Relaxed point defects in PtSiS (P213)

Each is one defect in a periodic cell, named by the atoms that it adds and removes. Nearby atoms may have rearranged, and its site needn't be the most stable one. Unless it was free, the lattice is the bulk crystal's, which may come from another functional.

One Pt vacancy (Pt15S16Si16, charge +2), loosely relaxed in r2SCAN+rVV10:
47
Lattice="5.7921 -5.7921 -5.7921 5.7921 5.7921 -5.7921 5.7921 -5.7921 5.7921" pbc="T T T"
Si 12.25 -0.777 -8.784
Si 9.276 -2.284 -8.113
S 10.87 0.685 -8.095
Si 8.04 0.601 -6.454
S 12.234 -2.27 -6.426
S 6.481 3.624 -6.435
Pt 14.457 -2.956 -5.881
Pt 8.708 2.803 -5.87
Pt 8.762 -2.967 -5.849
Pt 11.636 -5.751 -5.746
Pt 5.831 0.049 -5.747
S 9.341 -0.685 -5.174
S 15.216 -6.43 -5.139
Si 10.976 -3.546 -5.113
S 13.79 -3.596 -3.569
S 8.007 2.198 -3.578
Si 12.184 -6.453 -3.543
S 8.03 -3.556 -3.544
Si 6.458 -0.614 -3.54
Si 12.134 -0.602 -3.481
Pt 5.734 -2.824 -2.961
Pt 14.389 -5.871 -2.886
Pt 11.53 -2.846 -2.918
Pt 8.658 -0.064 -2.856
Pt 5.715 2.869 -2.942
Pt 8.62 -5.847 -2.836
Si 9.302 -8.113 -2.31
S 10.904 -5.153 -2.253
Si 3.466 -2.309 -2.286
Si 9.328 -2.259 -2.261
S 5.132 0.647 -2.278
Si 2.808 0.667 -0.787
S 12.276 -8.074 -0.708
S 6.432 -2.238 -0.665
Si 8.044 -5.115 -0.617
Si 8.114 0.554 -0.609
Pt 8.752 -2.922 -0.06
Pt 5.837 -5.749 0.04
S 9.308 -6.445 0.623
Si 5.138 -3.547 0.602
Si 10.989 -3.471 0.557
Si 10.811 -8.807 0.668
S 3.508 -0.725 0.661
S 8.001 -3.581 2.212
Pt 5.722 -2.883 2.804
Pt 8.63 -5.879 2.859
S 5.138 -5.12 3.587

One Pt vacancy (Pt15S16Si16, charge +4), loosely relaxed in r2SCAN+rVV10:
47
Lattice="5.7921 -5.7921 -5.7921 5.7921 5.7921 -5.7921 5.7921 -5.7921 5.7921" pbc="T T T"
Si 12.261 -0.789 -8.802
Si 9.275 -2.284 -8.112
S 10.877 0.68 -8.124
S 12.236 -2.275 -6.422
Si 8.051 0.607 -6.442
S 6.479 3.583 -6.445
Pt 14.458 -2.948 -5.867
Pt 8.716 2.806 -5.852
Pt 8.752 -2.95 -5.847
Pt 11.614 -5.751 -5.744
Pt 5.82 0.038 -5.748
S 9.341 -0.673 -5.166
S 15.2 -6.43 -5.138
Si 10.963 -3.536 -5.11
S 8.031 -3.557 -3.552
S 13.795 -3.591 -3.558
S 8 2.199 -3.561
Si 12.19 -6.425 -3.53
Si 6.447 -0.63 -3.527
Si 12.133 -0.636 -3.525
Pt 5.742 -2.836 -2.951
Pt 14.399 -5.867 -2.897
Pt 11.537 -2.855 -2.91
Pt 5.708 2.859 -2.936
Pt 8.628 -5.848 -2.846
Pt 8.673 -0.055 -2.846
Si 9.285 -8.102 -2.29
Si 3.483 -2.312 -2.274
Si 9.324 -2.277 -2.263
S 5.127 0.642 -2.269
S 10.905 -5.152 -2.248
Si 2.828 0.682 -0.781
S 12.281 -8.074 -0.713
Si 8.062 -5.124 -0.644
S 6.436 -2.223 -0.649
Si 8.097 0.574 -0.594
Pt 8.729 -2.921 -0.058
Pt 5.855 -5.759 0.007
S 9.307 -6.436 0.628
Si 5.179 -3.556 0.586
Si 10.962 -3.47 0.575
Si 10.812 -8.794 0.673
S 3.522 -0.717 0.665
S 7.985 -3.58 2.217
Pt 5.711 -2.886 2.824
Pt 8.625 -5.881 2.866
S 5.13 -5.109 3.497

One Pt vacancy (Pt15S16Si16, charge +3, atomic moments summing to 0.7 μB), loosely relaxed in r2SCAN+rVV10:
47
Lattice="5.7921 -5.7921 -5.7921 5.7921 5.7921 -5.7921 5.7921 -5.7921 5.7921" pbc="T T T"
Si 12.254 -0.781 -8.792
Si 9.275 -2.282 -8.109
S 10.871 0.682 -8.109
Si 8.044 0.602 -6.452
S 12.234 -2.272 -6.424
S 6.477 3.61 -6.44
Pt 14.454 -2.951 -5.873
Pt 8.711 2.804 -5.863
Pt 8.759 -2.96 -5.848
Pt 11.625 -5.75 -5.745
Pt 5.827 0.044 -5.748
S 9.339 -0.68 -5.169
S 15.21 -6.426 -5.137
Si 10.97 -3.542 -5.111
S 13.792 -3.593 -3.565
S 8.005 2.199 -3.573
Si 12.188 -6.434 -3.538
S 8.032 -3.56 -3.548
Si 6.452 -0.622 -3.537
Si 12.137 -0.626 -3.506
Pt 5.742 -2.833 -2.955
Pt 14.395 -5.868 -2.891
Pt 11.532 -2.855 -2.913
Pt 5.709 2.866 -2.938
Pt 8.622 -5.849 -2.84
Pt 8.664 -0.059 -2.85
Si 9.294 -8.108 -2.3
Si 3.476 -2.311 -2.283
Si 9.324 -2.268 -2.263
S 5.13 0.643 -2.276
S 10.902 -5.156 -2.249
Si 2.819 0.674 -0.784
S 12.279 -8.074 -0.71
S 6.433 -2.232 -0.655
Si 8.052 -5.118 -0.629
Si 8.104 0.564 -0.601
Pt 8.743 -2.92 -0.057
Pt 5.843 -5.755 0.022
S 9.306 -6.442 0.625
Si 5.161 -3.55 0.599
Si 10.981 -3.474 0.565
Si 10.809 -8.793 0.672
S 3.512 -0.721 0.663
S 7.996 -3.581 2.217
Pt 5.72 -2.882 2.818
Pt 8.629 -5.881 2.861
S 5.134 -5.117 3.535

One Pt vacancy (Pt15S16Si16, charge -1, atomic moments summing to 0.6 μB), loosely relaxed in r2SCAN+rVV10:
47
Lattice="5.7921 -5.7921 -5.7921 5.7921 5.7921 -5.7921 5.7921 -5.7921 5.7921" pbc="T T T"
Si 12.223 -0.677 -9.291
Si 9.301 -2.284 -8.072
S 10.928 0.636 -8.074
S 6.457 -2.221 -6.454
Si 8.028 -5.179 -6.395
S 12.245 -2.247 -6.434
Si 8.065 0.619 -6.438
S 6.485 3.629 -6.445
Pt 14.546 -2.976 -5.857
Pt 8.738 2.825 -5.86
Pt 8.742 -2.961 -5.845
Pt 11.642 -5.737 -5.742
Pt 5.849 0.075 -5.741
Si 10.965 -3.527 -5.161
S 9.348 -0.659 -5.163
Si 5.209 2.33 -5.208
S 13.815 -3.571 -3.557
S 8.018 2.22 -3.552
Si 12.2 -6.418 -3.532
S 8.037 -3.554 -3.529
Si 6.407 -0.625 -3.526
Si 12.142 -0.591 -3.494
Pt 5.74 -2.845 -2.969
Pt 14.417 -5.86 -2.865
Pt 11.534 -2.831 -2.943
Pt 8.628 -0.062 -2.85
Pt 5.729 2.928 -2.947
Pt 8.637 -5.854 -2.833
Si 9.304 -8.079 -2.283
S 10.938 -5.119 -2.25
Si 3.509 -2.289 -2.287
Si 9.322 -2.262 -2.261
S 5.107 0.639 -2.249
S 10.892 0.678 -2.246
Si 8.072 -5.163 -0.618
S 6.449 -2.238 -0.65
Si 8.108 0.572 -0.603
Pt 8.759 -2.939 -0.052
Pt 5.851 -5.741 0.043
Si 10.986 -9.314 0.589
Si 5.165 -3.533 0.611
S 3.542 -0.669 0.635
S 9.343 -6.457 0.652
S 9.412 -0.66 0.653
S 8.019 -3.565 2.241
Pt 5.731 -2.845 2.821
Pt 8.594 -5.856 2.954

One Si vacancy (Pt16S16Si15, charge +2), loosely relaxed in r2SCAN+rVV10:
47
Lattice="5.7921 -5.7921 -5.7921 5.7921 5.7921 -5.7921 5.7921 -5.7921 5.7921" pbc="T T T"
Pt 11.539 -2.851 -8.723
Si 9.318 -2.251 -8.076
S 6.461 -2.241 -6.455
Si 8.06 -5.169 -6.396
Si 13.849 -5.121 -6.419
S 12.25 -2.238 -6.449
Si 8.051 0.596 -6.43
Pt 11.636 -5.768 -5.77
Pt 8.757 -2.957 -5.829
Pt 5.829 0.048 -5.771
Pt 8.711 2.814 -5.833
Pt 5.844 -5.744 -5.749
Si 10.978 -3.573 -5.227
Si 5.203 -3.524 -5.161
S 9.335 -0.686 -5.152
Si 5.17 2.249 -5.128
S 13.773 -3.504 -3.56
Si 6.365 -0.6 -3.575
Si 6.435 -6.387 -3.525
Si 12.188 -6.432 -3.543
S 7.984 2.215 -3.518
S 8.269 -3.376 -3.342
Pt 11.584 -2.887 -3.027
Pt 14.397 -5.842 -2.883
Pt 5.781 -2.833 -2.943
Pt 8.567 0.07 -2.902
Pt 8.653 -5.82 -2.825
Pt 2.858 -0.05 -2.847
Si 9.335 -8.047 -2.254
S 5.128 -5.116 -2.264
S 10.924 -5.139 -2.266
S 10.899 0.583 -2.255
S 5.112 0.668 -2.251
Si 3.507 -2.271 -2.245
S 6.444 -2.259 -0.663
S 12.147 -2.241 -0.667
Si 8.02 -5.23 -0.608
Pt 8.748 -8.731 -0.04
Pt 5.817 -5.76 0.044
Pt 8.696 -3.039 0.04
S 9.338 -0.687 0.538
S 9.352 -6.467 0.646
Si 5.155 -3.539 0.605
S 3.546 -0.679 0.656
Si 6.444 -6.421 2.249
S 8.07 -3.582 2.222
Pt 5.747 -2.873 2.824

One Si vacancy (Pt16S16Si15, charge -4), loosely relaxed in r2SCAN+rVV10:
47
Lattice="5.7921 -5.7921 -5.7921 5.7921 5.7921 -5.7921 5.7921 -5.7921 5.7921" pbc="T T T"
Pt 8.648 -0.104 -8.64
Si 9.278 -2.327 -8.044
S 10.927 0.649 -8.042
Si 8.057 -5.158 -6.407
S 6.438 -2.24 -6.426
S 12.232 -2.238 -6.449
Si 8.085 0.607 -6.41
Pt 14.559 -2.978 -5.871
Pt 5.837 -5.745 -5.754
Pt 8.744 -2.968 -5.813
Pt 11.647 -5.724 -5.74
Pt 5.854 0.059 -5.734
Si 5.185 -3.532 -5.159
Si 10.971 -3.5 -5.12
S 9.336 -0.676 -5.101
S 13.936 -3.643 -3.589
S 7.987 2.338 -3.611
Si 6.421 -6.392 -3.53
Si 12.188 -6.406 -3.511
S 8.093 -3.474 -3.468
Si 12.169 -0.676 -3.514
Si 6.466 -0.63 -3.51
Pt 5.765 -2.844 -2.968
Pt 11.536 -2.835 -2.961
Pt 5.723 2.974 -2.977
Pt 11.486 -8.633 -2.936
Pt 8.627 -0.066 -2.853
Pt 8.619 -5.813 -2.843
Si 9.262 -8.035 -2.305
S 10.91 -5.078 -2.264
Si 3.537 -2.309 -2.32
S 5.128 0.645 -2.265
S 10.871 0.628 -2.26
S 6.501 -2.246 -0.65
S 12.214 -2.245 -0.694
Si 8.076 0.591 -0.689
Si 8.092 -5.118 -0.62
Pt 8.756 -2.961 -0.061
Pt 2.953 -2.942 -0.09
Pt 5.862 -5.73 0.055
S 9.345 -6.473 0.628
Si 5.185 -3.504 0.612
Si 10.914 -3.512 0.587
S 3.549 -0.656 0.628
S 9.335 -0.711 0.602
S 7.952 -3.605 2.369
Pt 8.603 -5.873 2.968

One Si vacancy (Pt16S16Si15, charge +1, atomic moments summing to 0.7 μB), loosely relaxed in r2SCAN+rVV10:
47
Lattice="5.7921 -5.7921 -5.7921 5.7921 5.7921 -5.7921 5.7921 -5.7921 5.7921" pbc="T T T"
Pt 11.541 -2.841 -8.729
Si 9.316 -2.253 -8.072
Si 8.057 -5.169 -6.4
S 6.454 -2.243 -6.448
S 12.249 -2.238 -6.449
Si 8.054 0.601 -6.425
Pt 11.632 -5.76 -5.759
Pt 8.746 -2.958 -5.828
Pt 14.535 -2.955 -5.843
Pt 5.833 0.046 -5.753
Pt 8.714 2.827 -5.843
Pt 5.838 -5.747 -5.75
Si 10.972 -3.559 -5.209
Si 5.194 -3.53 -5.163
S 9.338 -0.676 -5.145
Si 5.169 2.251 -5.133
S 13.783 -3.519 -3.557
Si 6.43 -6.389 -3.529
Si 12.181 -6.425 -3.534
Si 6.4 -0.611 -3.548
S 8 2.234 -3.548
S 8.217 -3.42 -3.379
Pt 11.573 -2.871 -3.012
Pt 14.397 -5.839 -2.875
Pt 5.776 -2.843 -2.949
Pt 2.855 -0.051 -2.851
Pt 8.593 0.038 -2.887
Pt 8.645 -5.825 -2.833
Si 9.322 -8.053 -2.266
S 5.125 -5.124 -2.263
S 10.916 -5.131 -2.257
Si 3.514 -2.272 -2.257
S 10.907 0.605 -2.257
S 5.12 0.658 -2.251
S 6.454 -2.251 -0.66
S 12.164 -2.241 -0.664
Si 8.032 -5.218 -0.613
Si 8.055 0.639 -0.647
Pt 5.825 -5.753 0.044
Pt 8.711 -3.025 0.022
S 9.351 -6.472 0.644
Si 5.159 -3.529 0.603
S 9.336 -0.682 0.573
S 3.545 -0.675 0.65
S 8.07 -3.571 2.22
Si 6.435 -6.42 2.253
Pt 5.745 -2.867 2.828

One Si vacancy (Pt16S16Si15, charge -1, atomic moments summing to 0.8 μB), loosely relaxed in r2SCAN+rVV10:
47
Lattice="5.7921 -5.7921 -5.7921 5.7921 5.7921 -5.7921 5.7921 -5.7921 5.7921" pbc="T T T"
Si 9.307 -2.284 -8.057
S 10.921 0.661 -8.055
Si 8.053 -5.167 -6.406
S 6.448 -2.245 -6.441
S 12.241 -2.236 -6.447
Si 8.071 0.603 -6.418
Pt 8.735 2.834 -5.857
Pt 5.835 -5.749 -5.755
Pt 8.737 -2.966 -5.826
Pt 14.543 -2.961 -5.847
Pt 11.635 -5.742 -5.747
Pt 5.846 0.05 -5.749
Si 5.191 -3.533 -5.165
Si 10.961 -3.529 -5.166
S 9.341 -0.677 -5.126
S 13.845 -3.569 -3.554
S 8.01 2.263 -3.568
Si 6.421 -6.396 -3.534
Si 12.187 -6.412 -3.523
S 8.126 -3.456 -3.455
Si 6.414 -0.619 -3.533
Si 12.199 -0.648 -3.533
Pt 11.568 -2.859 -2.987
Pt 5.767 -2.847 -2.959
Pt 5.744 2.952 -2.953
Pt 14.421 -5.864 -2.859
Pt 8.592 0.003 -2.867
Pt 8.628 -5.824 -2.845
Si 9.302 -8.045 -2.273
S 10.911 -5.108 -2.26
Si 3.531 -2.283 -2.279
S 10.893 0.622 -2.262
S 5.117 0.656 -2.256
S 6.48 -2.244 -0.657
S 12.206 -2.248 -0.674
Si 8.057 0.624 -0.65
Si 8.063 -5.175 -0.622
Pt 5.844 -5.741 0.043
Pt 8.734 -3.003 0.006
S 9.348 -6.47 0.64
Si 5.177 -3.517 0.606
Si 10.949 -3.532 0.626
S 3.546 -0.667 0.639
S 9.335 -0.689 0.598
S 8.022 -3.571 2.262
Pt 5.725 -2.849 2.839
Pt 8.625 -5.856 2.948

One Si vacancy (Pt16S16Si15, charge -3, atomic moments summing to 0.8 μB), loosely relaxed in r2SCAN+rVV10:
47
Lattice="5.7921 -5.7921 -5.7921 5.7921 5.7921 -5.7921 5.7921 -5.7921 5.7921" pbc="T T T"
Pt 11.525 -2.817 -8.76
Pt 8.639 -0.082 -8.64
Si 9.296 -2.301 -8.049
S 10.923 0.652 -8.043
Si 8.056 -5.162 -6.41
S 6.44 -2.243 -6.435
S 12.232 -2.24 -6.446
Si 8.081 0.609 -6.406
Pt 14.55 -2.979 -5.866
Pt 5.837 -5.748 -5.756
Pt 8.734 -2.965 -5.822
Pt 11.644 -5.728 -5.74
Pt 5.854 0.051 -5.732
Si 5.186 -3.536 -5.166
Si 10.961 -3.511 -5.129
S 9.336 -0.68 -5.105
S 13.896 -3.607 -3.577
S 7.998 2.328 -3.605
Si 6.422 -6.389 -3.531
Si 12.187 -6.406 -3.514
S 8.103 -3.462 -3.463
Si 12.175 -0.672 -3.517
Si 6.464 -0.631 -3.508
Pt 11.541 -2.854 -2.954
Pt 5.759 -2.846 -2.972
Pt 8.623 -0.053 -2.856
Pt 8.623 -5.815 -2.845
Si 9.272 -8.041 -2.299
S 10.908 -5.096 -2.255
Si 3.533 -2.296 -2.307
S 5.13 0.646 -2.264
S 10.877 0.623 -2.262
S 6.489 -2.248 -0.653
S 12.214 -2.246 -0.683
Si 8.072 0.588 -0.687
Si 8.076 -5.152 -0.623
Pt 2.946 -2.937 -0.084
Pt 8.751 -2.986 -0.026
Pt 5.852 -5.737 0.055
S 9.347 -6.475 0.633
Si 5.175 -3.509 0.608
Si 10.94 -3.523 0.607
S 3.547 -0.656 0.63
S 9.335 -0.699 0.613
S 7.992 -3.575 2.303
Pt 5.708 -2.845 2.845
Pt 8.611 -5.858 2.946

One S vacancy (Pt16S15Si16, charge +2), loosely relaxed in r2SCAN+rVV10:
47
Lattice="5.7921 -5.7921 -5.7921 5.7921 5.7921 -5.7921 5.7921 -5.7921 5.7921" pbc="T T T"
Si 9.313 -2.255 -8.135
Si 8.088 -5.157 -6.387
S 6.462 -2.226 -6.437
S 12.238 -2.236 -6.43
Si 8.059 0.615 -6.422
S 6.456 3.57 -6.428
Pt 8.759 -2.93 -5.892
Pt 14.53 -2.949 -5.856
Pt 5.841 0.054 -5.754
Pt 8.742 2.827 -5.847
Pt 5.868 -5.727 -5.722
Pt 11.644 -5.749 -5.741
Si 10.945 -3.542 -5.19
S 9.358 -0.671 -5.181
Si 5.171 2.259 -5.167
Si 5.182 -3.51 -5.149
S 13.813 -3.559 -3.563
S 8.005 2.214 -3.566
Si 6.434 -6.413 -3.508
Si 12.2 -6.415 -3.527
Si 6.373 -0.647 -3.543
Pt 11.511 -2.853 -2.955
Pt 14.422 -5.842 -2.852
Pt 5.683 -2.836 -2.917
Pt 8.617 -0.088 -2.872
Pt 5.73 2.939 -2.94
Pt 8.668 -5.904 -2.845
Pt 2.857 -0.059 -2.845
Si 9.326 -8.143 -2.269
S 10.911 -5.153 -2.253
Si 3.449 -2.268 -2.259
S 5.142 -5.131 -2.243
S 10.928 0.648 -2.244
S 5.136 0.655 -2.247
Si 9.443 -2.149 -2.146
Si 8.054 -5.193 -0.657
S 6.436 -2.236 -0.654
Si 8.058 0.625 -0.634
Pt 8.736 -2.962 -0.083
Pt 5.846 -5.743 0.051
S 9.347 -6.452 0.633
Si 5.178 -3.536 0.617
S 9.363 -0.659 0.624
S 3.575 -0.681 0.654
S 8.018 -3.568 2.242
Si 6.423 -6.416 2.26
Pt 5.742 -2.852 2.841

One S vacancy (Pt16S15Si16, charge +1, atomic moments summing to 0.6 μB), loosely relaxed in r2SCAN+rVV10:
47
Lattice="5.7921 -5.7921 -5.7921 5.7921 5.7921 -5.7921 5.7921 -5.7921 5.7921" pbc="T T T"
Pt 11.523 -2.845 -8.734
Si 9.31 -2.262 -8.099
Si 8.082 -5.156 -6.386
S 6.459 -2.226 -6.438
S 12.236 -2.242 -6.431
Si 8.064 0.616 -6.42
S 6.454 3.563 -6.434
Pt 8.749 -2.938 -5.857
Pt 5.845 0.054 -5.751
Pt 8.74 2.829 -5.84
Pt 5.861 -5.732 -5.734
Pt 11.642 -5.746 -5.743
Si 10.937 -3.54 -5.176
S 9.353 -0.67 -5.168
Si 5.203 -3.514 -5.147
S 13.824 -3.546 -3.556
S 8.003 2.222 -3.567
Si 6.433 -6.398 -3.514
Si 12.206 -6.415 -3.529
Si 6.399 -0.655 -3.542
Pt 11.511 -2.858 -2.958
Pt 8.661 -5.874 -2.85
Pt 14.426 -5.842 -2.851
Pt 5.726 -2.844 -2.925
Pt 8.622 -0.074 -2.86
Pt 2.851 -0.059 -2.839
Si 9.323 -8.116 -2.271
S 10.917 -5.148 -2.253
Si 3.485 -2.269 -2.257
Si 9.337 -2.243 -2.253
S 5.14 0.654 -2.256
S 5.138 -5.129 -2.244
S 10.925 0.649 -2.244
Si 8.053 -5.183 -0.66
S 6.435 -2.238 -0.65
Si 8.064 0.624 -0.628
Pt 8.75 -8.744 -0.058
Pt 8.733 -2.964 -0.087
Pt 5.845 -5.746 0.049
S 9.348 -6.449 0.629
Si 5.174 -3.535 0.624
Si 10.96 -3.528 0.622
S 9.36 -0.667 0.627
S 3.571 -0.669 0.654
S 8.029 -3.559 2.248
Si 6.418 -6.419 2.265
Pt 5.743 -2.848 2.844

One interstitial Pt atom (Pt17S16Si16, charge +2), loosely relaxed in r2SCAN+rVV10:
49
Lattice="5.7921 -5.7921 -5.7921 5.7921 5.7921 -5.7921 5.7921 -5.7921 5.7921" pbc="T T T"
Pt 8.675 -0.072 -8.652
Si 9.35 -2.283 -8.105
S 12.289 -2.22 -6.472
Si 8.125 0.636 -6.451
S 6.489 3.576 -6.457
Si 8.101 -5.177 -6.378
Pt 8.865 -2.997 -5.895
Pt 14.543 -2.98 -5.869
Pt 11.691 -5.763 -5.759
Pt 8.744 2.832 -5.814
Pt 5.894 -5.753 -5.735
Si 11.054 -3.532 -5.185
S 9.489 -0.623 -5.219
Si 5.197 2.335 -5.197
Pt 7.285 -1.35 -4.313
S 13.816 -3.599 -3.578
Si 5.296 -0.709 -3.591
Si 12.204 -0.631 -3.552
Si 6.483 -6.431 -3.535
Si 12.254 -6.44 -3.546
S 8.12 -3.514 -3.534
S 8.056 2.196 -3.543
Pt 11.583 -2.85 -2.966
Pt 5.789 2.954 -2.977
Pt 8.693 -5.859 -2.853
Pt 5.532 -2.931 -2.903
Pt 8.857 -0.044 -2.781
Si 9.328 -8.097 -2.297
S 5.181 -5.181 -2.259
S 10.96 -5.111 -2.316
Si 3.375 -2.306 -2.231
Si 9.42 -2.263 -2.235
S 5.079 0.785 -2.157
S 12.225 -8.089 -0.651
Si 8.099 -5.109 -0.677
S 6.459 -2.242 -0.672
Si 8.127 0.594 -0.635
Pt 11.62 -5.633 -0.113
Pt 8.775 -2.938 -0.061
Pt 5.926 -5.722 0.014
Si 10.915 -9.394 0.615
S 9.344 -6.502 0.612
Si 5.2 -3.52 0.596
S 3.605 -0.679 0.644
S 9.398 -0.675 0.661
S 8.041 -3.564 2.226
Pt 5.752 -2.86 2.817
Pt 8.587 -5.838 2.976
S 5.199 -5.111 3.564

One interstitial Pt atom (Pt17S16Si16, charge +4), relaxed in r2SCAN+rVV10:
49
Lattice="5.7921 -5.7921 -5.7921 5.7921 5.7921 -5.7921 5.7921 -5.7921 5.7921" pbc="T T T"
Si 9.323 -2.28 -8.14
S 10.909 0.622 -8.071
Si 8.056 0.72 -6.56
S 12.277 -2.207 -6.512
Si 13.915 -5.127 -6.329
Pt 8.79 -3.008 -5.939
Pt 5.859 -5.759 -5.773
Pt 11.638 -5.714 -5.731
Si 10.988 -3.478 -5.222
S 9.279 -0.594 -5.211
Pt 7.151 -1.345 -4.386
Si 6.451 -6.435 -3.576
S 8.081 -3.605 -3.554
S 13.813 -3.58 -3.593
S 8.028 2.226 -3.568
Si 12.232 -6.449 -3.532
Pt 11.574 -2.844 -3.007
Pt 5.771 2.951 -3.008
Pt 8.662 -5.875 -2.884
Pt 14.446 -5.852 -2.904
Pt 5.673 -2.995 -2.938
Pt 8.736 -0.058 -2.77
Si 6.447 -0.685 -2.352
Si 9.311 -8.087 -2.303
S 10.929 -5.101 -2.333
Si 3.461 -2.294 -2.305
Si 9.406 -2.325 -2.264
S 4.995 0.791 -2.208
Si 8.138 -5.196 -0.658
S 12.271 -2.208 -0.708
Si 2.277 0.579 -0.674
S 12.212 -8.09 -0.647
S 6.507 -2.28 -0.617
Pt 11.615 -5.608 -0.191
Pt 8.752 -8.718 -0.071
Pt 8.763 -2.967 -0.074
Pt 2.946 -2.922 -0.08
Pt 5.879 -5.734 -0.011
Si 10.911 -9.39 0.59
S 9.391 -6.451 0.618
Si 5.105 -3.564 0.597
Si 10.984 -3.468 0.558
S 3.578 -0.654 0.633
S 9.386 -0.694 0.628
Si 6.431 -6.428 2.201
S 8.032 -3.585 2.195
Pt 5.723 -2.878 2.79
Pt 8.632 -5.865 2.894
S 5.146 -5.141 3.525

One interstitial Pt atom (Pt17S16Si16, charge -2), loosely relaxed in r2SCAN+rVV10:
49
Lattice="5.7921 -5.7921 -5.7921 5.7921 5.7921 -5.7921 5.7921 -5.7921 5.7921" pbc="T T T"
Si 9.371 -2.197 -8.191
S 10.844 0.647 -8.038
S 12.253 -2.226 -6.465
Si 8.073 0.613 -6.455
Pt 8.836 -2.881 -6.065
Pt 14.538 -2.957 -5.874
Pt 8.739 2.825 -5.88
Pt 11.621 -5.707 -5.769
Pt 5.86 0.058 -5.772
S 15.1 -6.406 -5.175
Si 10.917 -3.494 -5.219
S 9.336 -0.69 -5.171
Si 5.222 2.266 -5.194
Pt 7.3 -4.319 -4.497
Si 12.186 -6.403 -3.562
S 13.785 -3.517 -3.593
S 8.047 2.19 -3.574
Si 6.391 -6.386 -3.544
Si 6.394 -0.634 -3.545
Pt 11.549 -2.822 -3.002
Pt 5.769 2.976 -3.017
Pt 14.394 -5.814 -2.912
Pt 5.603 -2.786 -2.925
Pt 8.622 -0.053 -2.879
Pt 8.689 -6.009 -2.76
S 7.981 -3.641 -2.575
Si 9.326 -8.16 -2.295
S 10.925 -5.12 -2.278
Si 3.44 -2.235 -2.299
S 5.142 0.693 -2.302
Si 9.447 -2.153 -2.176
S 12.244 -7.972 -0.739
S 12.269 -2.257 -0.694
Si 2.371 0.641 -0.71
Si 8.037 0.643 -0.663
Si 8.072 -5.126 -0.629
S 6.423 -2.158 -0.619
Pt 11.529 -0.032 -0.112
Pt 5.842 -5.714 0.011
Pt 8.832 -2.912 0.031
Si 10.979 -9.272 0.564
S 9.347 -6.459 0.62
Si 5.171 -3.5 0.582
S 3.579 -0.705 0.569
Si 6.424 -6.402 2.198
S 8.045 -3.526 2.21
Pt 5.744 -2.844 2.796
Pt 8.623 -5.829 2.884
S 5.134 -5.129 3.449

One interstitial Pt atom (Pt17S16Si16, charge +3, atomic moments summing to 0.8 μB), relaxed in r2SCAN+rVV10:
49
Lattice="5.7921 -5.7921 -5.7921 5.7921 5.7921 -5.7921 5.7921 -5.7921 5.7921" pbc="T T T"
Pt 8.671 -0.066 -8.668
Si 9.35 -2.28 -8.115
S 12.29 -2.227 -6.47
Si 8.115 0.665 -6.49
S 6.492 3.572 -6.463
Si 8.103 -5.184 -6.383
Pt 8.839 -2.995 -5.909
Pt 14.549 -2.976 -5.862
Pt 11.69 -5.763 -5.756
Pt 5.897 -5.765 -5.743
Si 11.035 -3.531 -5.189
S 9.412 -0.637 -5.242
Si 5.2 2.333 -5.2
Pt 7.294 -1.334 -4.268
S 13.822 -3.592 -3.579
Si 5.265 -0.683 -3.597
Si 12.206 -0.638 -3.555
Si 6.479 -6.432 -3.539
Si 12.253 -6.446 -3.547
S 8.081 -3.532 -3.508
S 8.055 2.201 -3.545
Pt 11.576 -2.856 -2.968
Pt 5.789 2.956 -2.975
Pt 5.618 -2.939 -2.937
Pt 8.691 -5.864 -2.849
Pt 8.856 -0.031 -2.744
Si 9.332 -8.106 -2.295
S 5.163 -5.161 -2.255
S 10.959 -5.118 -2.309
Si 3.408 -2.313 -2.236
Si 9.417 -2.265 -2.215
S 5.083 0.791 -2.141
S 12.238 -8.084 -0.667
Si 8.096 -5.11 -0.672
S 6.467 -2.241 -0.667
Si 8.131 0.603 -0.603
Pt 11.634 -5.645 -0.115
Pt 5.914 -5.72 0.018
Pt 2.963 -2.953 -0.028
Pt 8.767 -2.94 -0.046
Si 10.935 -9.402 0.588
S 9.345 -6.506 0.593
Si 5.2 -3.516 0.602
S 3.608 -0.675 0.653
S 9.407 -0.684 0.662
S 8.037 -3.573 2.233
Pt 5.756 -2.864 2.822
Pt 8.607 -5.842 2.966
S 5.199 -5.116 3.57

One interstitial Pt atom (Pt17S16Si16, charge +1, atomic moments summing to 0.8 μB), relaxed in r2SCAN+rVV10:
49
Lattice="5.7921 -5.7921 -5.7921 5.7921 5.7921 -5.7921 5.7921 -5.7921 5.7921" pbc="T T T"
Pt 8.666 -0.069 -8.643
Si 9.346 -2.281 -8.098
S 12.287 -2.224 -6.466
S 6.477 3.571 -6.456
Si 8.105 -5.19 -6.389
Si 8.095 0.625 -6.432
Pt 8.852 -3.011 -5.897
Pt 14.547 -2.987 -5.868
Pt 11.692 -5.761 -5.757
Pt 8.741 2.823 -5.814
Pt 5.9 -5.756 -5.736
Si 11.044 -3.533 -5.184
S 9.485 -0.623 -5.218
Pt 7.34 -1.333 -4.297
S 13.811 -3.598 -3.57
Si 5.355 -0.675 -3.613
Si 12.207 -0.63 -3.553
Si 6.477 -6.428 -3.532
Si 12.25 -6.439 -3.549
S 8.109 -3.56 -3.533
S 8.06 2.186 -3.535
Pt 11.566 -2.848 -2.968
Pt 5.783 2.96 -2.972
Pt 8.688 -5.862 -2.858
Pt 5.542 -2.912 -2.923
Pt 8.886 -0.021 -2.746
Si 9.336 -8.097 -2.298
S 5.176 -5.172 -2.257
S 10.952 -5.116 -2.333
Si 3.385 -2.311 -2.234
Si 9.388 -2.258 -2.246
S 5.076 0.789 -2.154
S 12.228 -8.08 -0.667
Si 8.097 -5.11 -0.684
S 6.447 -2.24 -0.681
Si 8.13 0.59 -0.629
Pt 11.575 -5.643 -0.104
Pt 8.769 -2.938 -0.063
Pt 5.924 -5.719 0.01
Si 10.93 -9.386 0.604
S 9.318 -6.501 0.605
Si 5.201 -3.52 0.601
Si 10.979 -3.468 0.599
S 3.601 -0.689 0.643
S 9.394 -0.673 0.671
S 8.047 -3.563 2.228
Pt 5.771 -2.853 2.816
Pt 8.599 -5.85 2.966
S 5.243 -5.094 3.567
